Relaxed structures from a DFT study of these cases:
- a single Cu adatom on Ti(0001)
- a 2-atom Cu cluster on Ti(0001)
- a 3-atom Cu cluster on Ti(0001)
- a 4-atom Cu cluster on Ti(0001)
- a 5-atom Cu cluster on Ti(0001)
- a 6-atom Cu cluster on Ti(0001)

They can include metastable forms and reference structures, such as a clean host or a free molecule. Learned potentials proposed many of the starting structures, and made any amorphous part.

A slab (Cu4Ti64, net moment 13.4 μB), relaxed in PBEsol with the first 32 atoms held:
68
Lattice="11.6044 0 0 5.8022 10.0497 0 0 0 25.1666" pbc="T T F"
Ti 0 0 1.982
Ti 2.901 0 1.982
Ti 5.802 0 1.982
Ti 8.703 0 1.982
Ti 1.45 2.512 1.982
Ti 4.352 2.512 1.982
Ti 7.253 2.512 1.982
Ti 10.154 2.512 1.982
Ti 2.901 5.025 1.982
Ti 5.802 5.025 1.982
Ti 8.703 5.025 1.982
Ti 11.604 5.025 1.982
Ti 4.352 7.537 1.982
Ti 7.253 7.537 1.982
Ti 10.154 7.537 1.982
Ti 13.055 7.537 1.982
Ti 2.901 1.675 4.273
Ti 5.802 1.675 4.273
Ti 8.703 1.675 4.273
Ti 11.604 1.675 4.273
Ti 4.352 4.187 4.273
Ti 7.253 4.187 4.273
Ti 10.154 4.187 4.273
Ti 13.055 4.187 4.273
Ti 5.802 6.7 4.273
Ti 8.703 6.7 4.273
Ti 11.604 6.7 4.273
Ti 14.506 6.7 4.273
Ti 7.253 9.212 4.273
Ti 10.154 9.212 4.273
Ti 13.055 9.212 4.273
Ti 15.956 9.212 4.273
Ti 11.503 0.038 6.587
Ti 3.032 0.076 6.596
Ti 7.25 2.362 6.555
Ti 5.688 5.057 6.58
Ti 8.836 5.093 6.593
Ti 7.262 7.395 6.571
Ti 1.456 2.466 6.65
Ti 4.383 2.59 6.671
Ti 10.048 2.58 6.675
Ti 11.604 4.938 6.699
Ti 2.943 4.974 6.733
Ti 13.067 7.48 6.656
Ti 10.078 7.609 6.681
Ti 15.979 7.627 6.662
Ti 11.597 9.94 6.668
Ti 14.539 10 6.706
Ti 7.273 4.153 8.545
Ti 7.269 9.247 8.558
Ti 5.783 1.604 8.78
Ti 2.898 1.705 8.834
Ti 11.56 1.713 8.779
Ti 13.067 4.164 8.843
Ti 5.782 6.692 8.821
Ti 11.554 6.691 8.762
Ti 14.546 6.706 8.805
Ti 13.057 9.153 8.829
Ti 8.647 1.652 8.861
Ti 10.078 4.214 8.94
Ti 8.657 6.695 8.903
Ti 10.058 9.237 8.943
Ti 4.487 4.174 8.983
Ti 16.079 9.248 8.96
Cu 1.32 0.456 10.578
Cu 7.034 2.941 10.592
Cu 7.088 5.454 10.632
Cu 7.093 7.972 10.639

A slab (Cu4Ti64, net moment 13.4 μB), relaxed in PBEsol with the first 32 atoms held:
68
Lattice="11.6044 0 0 5.8022 10.0497 0 0 0 25.1666" pbc="T T F"
Ti 0 0 1.982
Ti 2.901 0 1.982
Ti 5.802 0 1.982
Ti 8.703 0 1.982
Ti 1.45 2.512 1.982
Ti 4.352 2.512 1.982
Ti 7.253 2.512 1.982
Ti 10.154 2.512 1.982
Ti 2.901 5.025 1.982
Ti 5.802 5.025 1.982
Ti 8.703 5.025 1.982
Ti 11.604 5.025 1.982
Ti 4.352 7.537 1.982
Ti 7.253 7.537 1.982
Ti 10.154 7.537 1.982
Ti 13.055 7.537 1.982
Ti 2.901 1.675 4.273
Ti 5.802 1.675 4.273
Ti 8.703 1.675 4.273
Ti 11.604 1.675 4.273
Ti 4.352 4.187 4.273
Ti 7.253 4.187 4.273
Ti 10.154 4.187 4.273
Ti 13.055 4.187 4.273
Ti 5.802 6.7 4.273
Ti 8.703 6.7 4.273
Ti 11.604 6.7 4.273
Ti 14.506 6.7 4.273
Ti 7.253 9.212 4.273
Ti 10.154 9.212 4.273
Ti 13.055 9.212 4.273
Ti 15.956 9.212 4.273
Ti 4.346 2.365 6.595
Ti 7.127 2.582 6.571
Ti 10.238 2.589 6.59
Ti 5.889 5.113 6.579
Ti 14.375 5.102 6.556
Ti 14.51 9.903 6.594
Ti 2.827 0.045 6.699
Ti 5.909 0.038 6.684
Ti 11.564 0.028 6.652
Ti 1.559 2.57 6.674
Ti 8.774 4.974 6.658
Ti 11.552 5.025 6.703
Ti 4.404 7.471 6.663
Ti 7.187 7.534 6.744
Ti 10.102 7.562 6.654
Ti 12.967 7.61 6.676
Ti 4.314 4.187 8.545
Ti 8.726 1.646 8.557
Ti 11.651 1.695 8.785
Ti 7.262 4.217 8.812
Ti 8.695 6.669 8.808
Ti 11.549 6.726 8.827
Ti 14.458 6.748 8.778
Ti 7.226 9.221 8.85
Ti 15.987 9.188 8.826
Ti 10.176 9.265 8.759
Ti 2.959 1.724 8.935
Ti 5.827 1.726 8.911
Ti 13.06 4.244 8.863
Ti 13.13 9.291 8.946
Ti 10.125 4.074 8.96
Ti 5.718 6.587 8.988
Cu 9.871 1.102 10.577
Cu 7.724 2.456 10.637
Cu 5.548 3.725 10.633
Cu 3.38 5 10.591

A slab (Cu4Ti64, net moment 15 μB), relaxed in PBEsol with the first 32 atoms held:
68
Lattice="11.6044 0 0 5.8022 10.0497 0 0 0 25.1666" pbc="T T F"
Ti 0 0 1.982
Ti 2.901 0 1.982
Ti 5.802 0 1.982
Ti 8.703 0 1.982
Ti 1.45 2.512 1.982
Ti 4.352 2.512 1.982
Ti 7.253 2.512 1.982
Ti 10.154 2.512 1.982
Ti 2.901 5.025 1.982
Ti 5.802 5.025 1.982
Ti 8.703 5.025 1.982
Ti 11.604 5.025 1.982
Ti 4.352 7.537 1.982
Ti 7.253 7.537 1.982
Ti 10.154 7.537 1.982
Ti 13.055 7.537 1.982
Ti 2.901 1.675 4.273
Ti 5.802 1.675 4.273
Ti 8.703 1.675 4.273
Ti 11.604 1.675 4.273
Ti 4.352 4.187 4.273
Ti 7.253 4.187 4.273
Ti 10.154 4.187 4.273
Ti 13.055 4.187 4.273
Ti 5.802 6.7 4.273
Ti 8.703 6.7 4.273
Ti 11.604 6.7 4.273
Ti 14.506 6.7 4.273
Ti 7.253 9.212 4.273
Ti 10.154 9.212 4.273
Ti 13.055 9.212 4.273
Ti 15.956 9.212 4.273
Ti 8.707 0.004 6.647
Ti 5.867 0.092 6.614
Ti 10.204 2.417 6.615
Ti 8.661 4.971 6.571
Ti 10.228 7.528 6.571
Ti 15.849 7.548 6.614
Ti 7.229 7.605 6.572
Ti 4.336 2.47 6.677
Ti 7.299 2.577 6.711
Ti 13.03 2.553 6.678
Ti 2.952 5.032 6.676
Ti 5.874 4.957 6.667
Ti 11.632 5.121 6.667
Ti 12.983 7.546 6.71
Ti 5.838 9.982 6.712
Ti 8.612 10.026 6.666
Ti 10.173 4.117 8.679
Ti 5.737 6.73 8.678
Ti 8.709 6.703 8.655
Ti 10.218 9.264 8.678
Ti 11.656 1.617 8.83
Ti 2.891 1.66 8.818
Ti 5.838 1.75 8.83
Ti 8.744 1.674 8.817
Ti 4.382 4.186 8.818
Ti 13.053 4.214 8.819
Ti 14.435 6.692 8.828
Ti 13.047 9.248 8.816
Ti 15.94 9.187 8.817
Ti 7.332 4.296 8.972
Ti 11.484 6.714 8.973
Ti 7.314 9.102 8.972
Cu 9.522 5.509 10.689
Cu 7.268 6.596 10.688
Cu 9.335 8.005 10.688
Cu 8.708 6.704 12.589

A slab (Cu4Ti64, net moment 14 μB), relaxed in PBEsol with the first 32 atoms held:
68
Lattice="11.6044 0 0 5.8022 10.0497 0 0 0 25.1666" pbc="T T F"
Ti 0 0 1.982
Ti 2.901 0 1.982
Ti 5.802 0 1.982
Ti 8.703 0 1.982
Ti 1.45 2.512 1.982
Ti 4.352 2.512 1.982
Ti 7.253 2.512 1.982
Ti 10.154 2.512 1.982
Ti 2.901 5.025 1.982
Ti 5.802 5.025 1.982
Ti 8.703 5.025 1.982
Ti 11.604 5.025 1.982
Ti 4.352 7.537 1.982
Ti 7.253 7.537 1.982
Ti 10.154 7.537 1.982
Ti 13.055 7.537 1.982
Ti 2.901 1.675 4.273
Ti 5.802 1.675 4.273
Ti 8.703 1.675 4.273
Ti 11.604 1.675 4.273
Ti 4.352 4.187 4.273
Ti 7.253 4.187 4.273
Ti 10.154 4.187 4.273
Ti 13.055 4.187 4.273
Ti 5.802 6.7 4.273
Ti 8.703 6.7 4.273
Ti 11.604 6.7 4.273
Ti 14.506 6.7 4.273
Ti 7.253 9.212 4.273
Ti 10.154 9.212 4.273
Ti 13.055 9.212 4.273
Ti 15.956 9.212 4.273
Ti 1.452 2.459 6.595
Ti 2.948 5.054 6.596
Ti 11.557 5.052 6.595
Ti 7.255 7.54 6.63
Ti 5.801 0.001 6.698
Ti 8.707 0.002 6.698
Ti 4.338 2.521 6.658
Ti 7.253 2.517 6.698
Ti 10.167 2.522 6.657
Ti 5.826 5.022 6.653
Ti 8.685 5.023 6.655
Ti 13.057 7.521 6.658
Ti 10.148 7.56 6.652
Ti 15.961 7.556 6.655
Ti 8.717 10.036 6.655
Ti 17.395 10.032 6.652
Ti 13.054 4.188 8.704
Ti 2.894 1.68 8.818
Ti 5.785 1.686 8.843
Ti 8.72 1.685 8.844
Ti 11.609 1.675 8.81
Ti 4.35 4.193 8.811
Ti 7.255 4.193 8.841
Ti 10.161 4.191 8.817
Ti 5.82 6.71 8.787
Ti 8.688 6.711 8.788
Ti 11.601 6.695 8.811
Ti 14.505 6.692 8.82
Ti 7.253 9.194 8.79
Ti 10.151 9.213 8.841
Ti 13.056 9.193 8.842
Ti 15.959 9.209 8.841
Cu 11.782 3.436 10.722
Cu 2.734 3.461 10.723
Cu 13.038 5.663 10.724
Cu 13.052 4.185 12.591

A slab (Cu4Ti64, net moment 6.6 μB), relaxed in r2SCAN+rVV10 with the first 32 atoms held:
68
Lattice="11.712 0 0 5.856 10.1429 0 0 0 25.4" pbc="T T F"
Ti 0 0 2
Ti 2.928 0 2
Ti 5.856 0 2
Ti 8.784 0 2
Ti 1.464 2.535 2
Ti 4.392 2.535 2
Ti 7.32 2.535 2
Ti 10.248 2.535 2
Ti 2.928 5.072 2
Ti 5.856 5.072 2
Ti 8.784 5.072 2
Ti 11.712 5.072 2
Ti 4.392 7.607 2
Ti 7.32 7.607 2
Ti 10.248 7.607 2
Ti 13.176 7.607 2
Ti 2.928 1.691 4.313
Ti 5.856 1.691 4.313
Ti 8.784 1.691 4.313
Ti 11.712 1.691 4.313
Ti 4.392 4.226 4.313
Ti 7.32 4.226 4.313
Ti 10.248 4.226 4.313
Ti 13.176 4.226 4.313
Ti 5.856 6.762 4.313
Ti 8.784 6.762 4.313
Ti 11.712 6.762 4.313
Ti 14.64 6.762 4.313
Ti 7.32 9.297 4.313
Ti 10.248 9.297 4.313
Ti 13.176 9.297 4.313
Ti 16.104 9.297 4.313
Ti 3.025 0.053 6.702
Ti 11.615 0.054 6.703
Ti 7.32 2.438 6.676
Ti 5.762 5.119 6.706
Ti 8.88 5.12 6.707
Ti 7.323 7.481 6.675
Ti 1.464 2.497 6.761
Ti 4.437 2.594 6.8
Ti 10.203 2.591 6.8
Ti 2.948 5.036 6.814
Ti 11.697 5.036 6.814
Ti 13.177 7.577 6.774
Ti 4.439 7.679 6.792
Ti 10.201 7.677 6.795
Ti 11.699 10.093 6.809
Ti 14.65 10.094 6.808
Ti 7.321 4.203 8.703
Ti 7.319 9.294 8.682
Ti 2.941 1.714 8.981
Ti 5.872 1.666 8.993
Ti 8.77 1.665 8.993
Ti 11.703 1.714 8.984
Ti 13.18 4.203 8.983
Ti 5.873 6.752 9
Ti 8.762 6.75 9.008
Ti 11.665 6.77 8.954
Ti 14.688 6.77 8.953
Ti 13.175 9.272 8.995
Ti 4.492 4.218 9.104
Ti 10.154 4.216 9.099
Ti 10.154 9.317 9.102
Ti 16.195 9.318 9.101
Cu 1.477 0.366 10.727
Cu 7.323 3.009 10.759
Cu 7.299 5.496 10.795
Cu 7.314 8.021 10.783

A slab (Cu4Ti64, net moment 8.5 μB), relaxed in RPBE with the first 32 atoms held:
68
Lattice="11.8676 0 0 5.9338 10.2777 0 0 0 25.7376" pbc="T T F"
Ti 0 0 2.027
Ti 2.967 0 2.027
Ti 5.934 0 2.027
Ti 8.9 0 2.027
Ti 1.483 2.569 2.027
Ti 4.451 2.569 2.027
Ti 7.418 2.569 2.027
Ti 10.384 2.569 2.027
Ti 2.967 5.139 2.027
Ti 5.934 5.139 2.027
Ti 8.9 5.139 2.027
Ti 11.867 5.139 2.027
Ti 4.451 7.708 2.027
Ti 7.418 7.708 2.027
Ti 10.384 7.708 2.027
Ti 13.351 7.708 2.027
Ti 2.967 1.713 4.37
Ti 5.934 1.713 4.37
Ti 8.9 1.713 4.37
Ti 11.867 1.713 4.37
Ti 4.451 4.282 4.37
Ti 7.418 4.282 4.37
Ti 10.384 4.282 4.37
Ti 13.351 4.282 4.37
Ti 5.934 6.852 4.37
Ti 8.9 6.852 4.37
Ti 11.867 6.852 4.37
Ti 14.835 6.852 4.37
Ti 7.418 9.421 4.37
Ti 10.384 9.421 4.37
Ti 13.351 9.421 4.37
Ti 16.318 9.421 4.37
Ti 7.423 2.454 6.739
Ti 11.773 0.039 6.769
Ti 3.077 0.062 6.772
Ti 1.483 2.534 6.82
Ti 4.483 2.634 6.847
Ti 10.324 2.622 6.843
Ti 5.84 5.168 6.766
Ti 9 5.196 6.78
Ti 7.422 7.585 6.75
Ti 13.353 7.672 6.846
Ti 16.353 7.778 6.837
Ti 11.858 10.206 6.843
Ti 3.003 5.103 6.874
Ti 11.854 5.087 6.86
Ti 10.316 7.764 6.854
Ti 14.862 10.23 6.858
Ti 7.426 4.24 8.814
Ti 7.428 9.442 8.809
Ti 5.942 1.677 9.023
Ti 11.855 1.735 9.025
Ti 13.359 4.273 9.037
Ti 11.815 6.849 9.003
Ti 14.875 6.857 9.021
Ti 2.962 1.733 9.054
Ti 8.873 1.691 9.058
Ti 10.321 4.288 9.13
Ti 5.942 6.831 9.055
Ti 8.846 6.835 9.122
Ti 10.313 9.442 9.135
Ti 13.357 9.4 9.052
Ti 16.405 9.444 9.146
Ti 4.536 4.281 9.16
Cu 1.417 0.468 10.897
Cu 7.331 2.936 10.913
Cu 7.278 5.549 10.958
Cu 7.289 8.133 10.952

A slab (Cu4Ti64, net moment 4 μB), relaxed in r2SCAN+rVV10 with the first 32 atoms held:
68
Lattice="11.712 0 0 5.856 10.1429 0 0 0 25.4" pbc="T T F"
Ti 0 0 2
Ti 2.928 0 2
Ti 5.856 0 2
Ti 8.784 0 2
Ti 1.464 2.535 2
Ti 4.392 2.535 2
Ti 7.32 2.535 2
Ti 10.248 2.535 2
Ti 2.928 5.072 2
Ti 5.856 5.072 2
Ti 8.784 5.072 2
Ti 11.712 5.072 2
Ti 4.392 7.607 2
Ti 7.32 7.607 2
Ti 10.248 7.607 2
Ti 13.176 7.607 2
Ti 2.928 1.691 4.313
Ti 5.856 1.691 4.313
Ti 8.784 1.691 4.313
Ti 11.712 1.691 4.313
Ti 4.392 4.226 4.313
Ti 7.32 4.226 4.313
Ti 10.248 4.226 4.313
Ti 13.176 4.226 4.313
Ti 5.856 6.762 4.313
Ti 8.784 6.762 4.313
Ti 11.712 6.762 4.313
Ti 14.64 6.762 4.313
Ti 7.32 9.297 4.313
Ti 10.248 9.297 4.313
Ti 13.176 9.297 4.313
Ti 16.104 9.297 4.313
Ti 5.887 0.067 6.744
Ti 10.291 2.475 6.744
Ti 8.754 5.03 6.702
Ti 10.298 7.602 6.702
Ti 16.029 7.6 6.744
Ti 7.298 7.653 6.702
Ti 8.784 0 6.787
Ti 4.376 2.501 6.783
Ti 7.347 2.585 6.821
Ti 13.154 2.566 6.783
Ti 5.918 5.025 6.779
Ti 2.966 5.075 6.783
Ti 11.721 5.148 6.779
Ti 13.119 7.605 6.821
Ti 5.885 10.094 6.821
Ti 8.713 10.112 6.779
Ti 8.783 6.762 8.823
Ti 10.259 4.179 8.871
Ti 5.81 6.775 8.871
Ti 10.282 9.33 8.871
Ti 11.743 1.632 8.987
Ti 2.92 1.665 8.971
Ti 5.891 1.746 8.987
Ti 8.811 1.704 8.984
Ti 4.417 4.232 8.97
Ti 13.158 4.245 8.97
Ti 14.573 6.764 8.987
Ti 13.15 9.314 8.984
Ti 16.102 9.267 8.984
Ti 7.383 4.318 9.123
Ti 11.6 6.77 9.124
Ti 7.368 9.196 9.124
Cu 9.588 5.589 10.887
Cu 7.365 6.65 10.887
Cu 9.396 8.045 10.887
Cu 8.783 6.761 12.802

A slab (Cu4Ti64, net moment 6.4 μB), relaxed in RPBE with the first 32 atoms held:
68
Lattice="11.8676 0 0 5.9338 10.2777 0 0 0 25.7376" pbc="T T F"
Ti 0 0 2.027
Ti 2.967 0 2.027
Ti 5.934 0 2.027
Ti 8.9 0 2.027
Ti 1.483 2.569 2.027
Ti 4.451 2.569 2.027
Ti 7.418 2.569 2.027
Ti 10.384 2.569 2.027
Ti 2.967 5.139 2.027
Ti 5.934 5.139 2.027
Ti 8.9 5.139 2.027
Ti 11.867 5.139 2.027
Ti 4.451 7.708 2.027
Ti 7.418 7.708 2.027
Ti 10.384 7.708 2.027
Ti 13.351 7.708 2.027
Ti 2.967 1.713 4.37
Ti 5.934 1.713 4.37
Ti 8.9 1.713 4.37
Ti 11.867 1.713 4.37
Ti 4.451 4.282 4.37
Ti 7.418 4.282 4.37
Ti 10.384 4.282 4.37
Ti 13.351 4.282 4.37
Ti 5.934 6.852 4.37
Ti 8.9 6.852 4.37
Ti 11.867 6.852 4.37
Ti 14.835 6.852 4.37
Ti 7.418 9.421 4.37
Ti 10.384 9.421 4.37
Ti 13.351 9.421 4.37
Ti 16.318 9.421 4.37
Ti 8.901 0 6.833
Ti 5.977 0.066 6.788
Ti 4.438 2.536 6.831
Ti 10.42 2.499 6.788
Ti 13.328 2.596 6.831
Ti 3.001 5.146 6.831
Ti 5.996 5.09 6.83
Ti 8.858 5.095 6.753
Ti 11.878 5.217 6.831
Ti 10.443 7.694 6.753
Ti 16.239 7.712 6.789
Ti 7.399 7.767 6.753
Ti 8.828 10.247 6.831
Ti 7.441 2.628 6.864
Ti 13.289 7.699 6.865
Ti 5.973 10.228 6.865
Ti 10.385 4.233 8.926
Ti 5.891 6.876 8.926
Ti 8.9 6.852 8.912
Ti 10.426 9.446 8.926
Ti 2.955 1.699 9.021
Ti 8.92 1.724 9.033
Ti 11.898 1.668 9.035
Ti 5.957 1.762 9.035
Ti 4.469 4.28 9.021
Ti 13.345 4.299 9.021
Ti 14.78 6.848 9.035
Ti 13.332 9.432 9.032
Ti 16.317 9.399 9.033
Ti 7.482 4.373 9.173
Ti 11.757 6.862 9.174
Ti 7.463 9.32 9.174
Cu 9.776 5.66 11.009
Cu 7.43 6.688 11.009
Cu 9.494 8.206 11.009
Cu 8.899 6.851 12.992

A slab (Cu5Ti64, net moment 12.2 μB), relaxed in PBEsol with the first 32 atoms held:
69
Lattice="11.6044 0 0 5.8022 10.0497 0 0 0 25.1666" pbc="T T F"
Ti 0 0 1.982
Ti 2.901 0 1.982
Ti 5.802 0 1.982
Ti 8.703 0 1.982
Ti 1.45 2.512 1.982
Ti 4.352 2.512 1.982
Ti 7.253 2.512 1.982
Ti 10.154 2.512 1.982
Ti 2.901 5.025 1.982
Ti 5.802 5.025 1.982
Ti 8.703 5.025 1.982
Ti 11.604 5.025 1.982
Ti 4.352 7.537 1.982
Ti 7.253 7.537 1.982
Ti 10.154 7.537 1.982
Ti 13.055 7.537 1.982
Ti 2.901 1.675 4.273
Ti 5.802 1.675 4.273
Ti 8.703 1.675 4.273
Ti 11.604 1.675 4.273
Ti 4.352 4.187 4.273
Ti 7.253 4.187 4.273
Ti 10.154 4.187 4.273
Ti 13.055 4.187 4.273
Ti 5.802 6.7 4.273
Ti 8.703 6.7 4.273
Ti 11.604 6.7 4.273
Ti 14.506 6.7 4.273
Ti 7.253 9.212 4.273
Ti 10.154 9.212 4.273
Ti 13.055 9.212 4.273
Ti 15.956 9.212 4.273
Ti 5.927 5.03 6.543
Ti 7.197 7.645 6.536
Ti 8.629 0.071 6.612
Ti 4.313 2.402 6.583
Ti 8.69 4.914 6.619
Ti 14.457 5.111 6.637
Ti 15.89 7.501 6.586
Ti 10.3 7.582 6.591
Ti 0.098 0.03 6.682
Ti 5.794 0.028 6.693
Ti 10.183 2.448 6.68
Ti 7.164 2.568 6.745
Ti 13.052 2.551 6.686
Ti 11.561 5.048 6.65
Ti 13.14 7.552 6.713
Ti 8.693 9.926 6.711
Ti 4.385 4.142 8.595
Ti 8.742 6.738 8.579
Ti 5.794 6.711 8.678
Ti 15.902 9.276 8.687
Ti 2.867 1.624 8.814
Ti 8.676 1.717 8.827
Ti 10.159 4.183 8.825
Ti 13.074 4.218 8.85
Ti 13.075 9.248 8.844
Ti 5.704 1.713 8.906
Ti 11.621 1.672 8.896
Ti 11.667 6.687 8.851
Ti 10.176 9.146 8.884
Ti 7.259 4.317 8.978
Ti 14.62 6.673 8.996
Ti 7.18 9.122 8.986
Cu 3.28 3.507 10.611
Cu 9.796 6.017 10.609
Cu 5.102 5.33 10.663
Cu 7.33 6.623 10.651
Cu 5.135 7.897 10.667

A slab (Cu5Ti64, net moment 12.1 μB), relaxed in PBEsol with the first 32 atoms held:
69
Lattice="11.6044 0 0 5.8022 10.0497 0 0 0 25.1666" pbc="T T F"
Ti 0 0 1.982
Ti 2.901 0 1.982
Ti 5.802 0 1.982
Ti 8.703 0 1.982
Ti 1.45 2.512 1.982
Ti 4.352 2.512 1.982
Ti 7.253 2.512 1.982
Ti 10.154 2.512 1.982
Ti 2.901 5.025 1.982
Ti 5.802 5.025 1.982
Ti 8.703 5.025 1.982
Ti 11.604 5.025 1.982
Ti 4.352 7.537 1.982
Ti 7.253 7.537 1.982
Ti 10.154 7.537 1.982
Ti 13.055 7.537 1.982
Ti 2.901 1.675 4.273
Ti 5.802 1.675 4.273
Ti 8.703 1.675 4.273
Ti 11.604 1.675 4.273
Ti 4.352 4.187 4.273
Ti 7.253 4.187 4.273
Ti 10.154 4.187 4.273
Ti 13.055 4.187 4.273
Ti 5.802 6.7 4.273
Ti 8.703 6.7 4.273
Ti 11.604 6.7 4.273
Ti 14.506 6.7 4.273
Ti 7.253 9.212 4.273
Ti 10.154 9.212 4.273
Ti 13.055 9.212 4.273
Ti 15.956 9.212 4.273
Ti 1.516 2.418 6.538
Ti 7.165 2.534 6.571
Ti 10.176 2.611 6.561
Ti 11.514 5.033 6.635
Ti 2.984 5.112 6.584
Ti 7.283 7.404 6.628
Ti 14.547 9.916 6.649
Ti 17.329 10.034 6.577
Ti 5.867 0.002 6.706
Ti 2.988 0.085 6.67
Ti 4.259 2.581 6.738
Ti 5.762 5.026 6.664
Ti 8.754 4.985 6.711
Ti 13.024 7.528 6.672
Ti 4.457 7.596 6.689
Ti 10.101 7.598 6.668
Ti 8.66 1.658 8.615
Ti 13.11 4.194 8.599
Ti 11.601 1.682 8.677
Ti 7.282 9.151 8.663
Ti 5.771 1.713 8.836
Ti 7.236 4.159 8.802
Ti 11.597 6.685 8.824
Ti 14.535 6.782 8.803
Ti 4.291 4.269 8.915
Ti 5.845 6.708 8.872
Ti 8.748 6.674 8.862
Ti 10.161 9.23 8.86
Ti 13.091 9.218 8.909
Ti 2.782 1.662 8.981
Ti 10.212 4.114 9.001
Ti 16.034 9.295 8.978
Cu 0.697 0.496 10.65
Cu 7.614 2.396 10.64
Cu 13.092 5.503 10.601
Cu 10.082 1.739 10.671
Cu 12.313 3.049 10.663

A slab (Cu5Ti64, net moment 14.1 μB), relaxed in PBEsol with the first 32 atoms held:
69
Lattice="11.6044 0 0 5.8022 10.0497 0 0 0 25.1666" pbc="T T F"
Ti 0 0 1.982
Ti 2.901 0 1.982
Ti 5.802 0 1.982
Ti 8.703 0 1.982
Ti 1.45 2.512 1.982
Ti 4.352 2.512 1.982
Ti 7.253 2.512 1.982
Ti 10.154 2.512 1.982
Ti 2.901 5.025 1.982
Ti 5.802 5.025 1.982
Ti 8.703 5.025 1.982
Ti 11.604 5.025 1.982
Ti 4.352 7.537 1.982
Ti 7.253 7.537 1.982
Ti 10.154 7.537 1.982
Ti 13.055 7.537 1.982
Ti 2.901 1.675 4.273
Ti 5.802 1.675 4.273
Ti 8.703 1.675 4.273
Ti 11.604 1.675 4.273
Ti 4.352 4.187 4.273
Ti 7.253 4.187 4.273
Ti 10.154 4.187 4.273
Ti 13.055 4.187 4.273
Ti 5.802 6.7 4.273
Ti 8.703 6.7 4.273
Ti 11.604 6.7 4.273
Ti 14.506 6.7 4.273
Ti 7.253 9.212 4.273
Ti 10.154 9.212 4.273
Ti 13.055 9.212 4.273
Ti 15.956 9.212 4.273
Ti 5.804 5.133 6.525
Ti 4.387 2.442 6.564
Ti 7.225 2.442 6.564
Ti 8.802 5.069 6.622
Ti 14.406 5.072 6.621
Ti 4.352 7.534 6.641
Ti 7.257 7.537 6.639
Ti 2.925 0.013 6.687
Ti 8.686 0.009 6.685
Ti 11.605 0.008 6.696
Ti 1.548 2.547 6.691
Ti 10.066 2.55 6.686
Ti 11.603 4.892 6.74
Ti 10.117 7.566 6.656
Ti 13.098 7.566 6.657
Ti 11.609 9.952 6.658
Ti 4.366 4.166 8.622
Ti 7.232 4.163 8.625
Ti 11.607 6.685 8.743
Ti 5.806 1.614 8.783
Ti 11.605 1.757 8.759
Ti 5.807 6.716 8.827
Ti 8.668 6.676 8.843
Ti 14.547 6.675 8.848
Ti 7.264 9.208 8.825
Ti 15.951 9.205 8.828
Ti 2.986 1.694 8.875
Ti 8.63 1.691 8.867
Ti 10.152 9.184 8.876
Ti 13.064 9.184 8.878
Ti 10.074 4.183 8.96
Ti 13.129 4.185 8.956
Cu 4.541 2.881 10.71
Cu 7.096 2.877 10.712
Cu 4.5 5.449 10.7
Cu 7.132 5.45 10.7
Cu 5.818 4.193 12.292

A slab (Cu5Ti64, net moment 14.1 μB), relaxed in PBEsol with the first 32 atoms held:
69
Lattice="11.6044 0 0 5.8022 10.0497 0 0 0 25.1666" pbc="T T F"
Ti 0 0 1.982
Ti 2.901 0 1.982
Ti 5.802 0 1.982
Ti 8.703 0 1.982
Ti 1.45 2.512 1.982
Ti 4.352 2.512 1.982
Ti 7.253 2.512 1.982
Ti 10.154 2.512 1.982
Ti 2.901 5.025 1.982
Ti 5.802 5.025 1.982
Ti 8.703 5.025 1.982
Ti 11.604 5.025 1.982
Ti 4.352 7.537 1.982
Ti 7.253 7.537 1.982
Ti 10.154 7.537 1.982
Ti 13.055 7.537 1.982
Ti 2.901 1.675 4.273
Ti 5.802 1.675 4.273
Ti 8.703 1.675 4.273
Ti 11.604 1.675 4.273
Ti 4.352 4.187 4.273
Ti 7.253 4.187 4.273
Ti 10.154 4.187 4.273
Ti 13.055 4.187 4.273
Ti 5.802 6.7 4.273
Ti 8.703 6.7 4.273
Ti 11.604 6.7 4.273
Ti 14.506 6.7 4.273
Ti 7.253 9.212 4.273
Ti 10.154 9.212 4.273
Ti 13.055 9.212 4.273
Ti 15.956 9.212 4.273
Ti 14.605 9.995 6.526
Ti 5.759 0.069 6.565
Ti 7.183 2.523 6.563
Ti 10.239 2.572 6.621
Ti 13.044 7.419 6.617
Ti 15.951 7.54 6.642
Ti 5.806 10.044 6.64
Ti 2.928 0.012 6.689
Ti 1.461 2.46 6.652
Ti 4.269 2.567 6.659
Ti 8.695 4.93 6.687
Ti 2.951 5.049 6.66
Ti 5.803 5 6.684
Ti 11.486 5.082 6.743
Ti 7.266 7.532 6.697
Ti 10.239 7.606 6.691
Ti 8.669 1.661 8.629
Ti 13.04 9.228 8.618
Ti 13.049 4.191 8.74
Ti 5.754 1.714 8.782
Ti 11.57 1.657 8.838
Ti 5.794 6.701 8.823
Ti 8.781 6.658 8.76
Ti 7.261 9.223 8.828
Ti 15.976 9.209 8.83
Ti 2.88 1.688 8.878
Ti 7.234 4.12 8.866
Ti 4.335 4.212 8.881
Ti 14.504 6.753 8.853
Ti 10.221 9.278 8.88
Ti 10.103 4.107 8.966
Ti 11.636 6.754 8.95
Cu 6.233 0.003 10.707
Cu 9.749 0.956 10.703
Cu 7.504 2.216 10.715
Cu 14.228 8.73 10.699
Cu 8.003 0.45 12.296
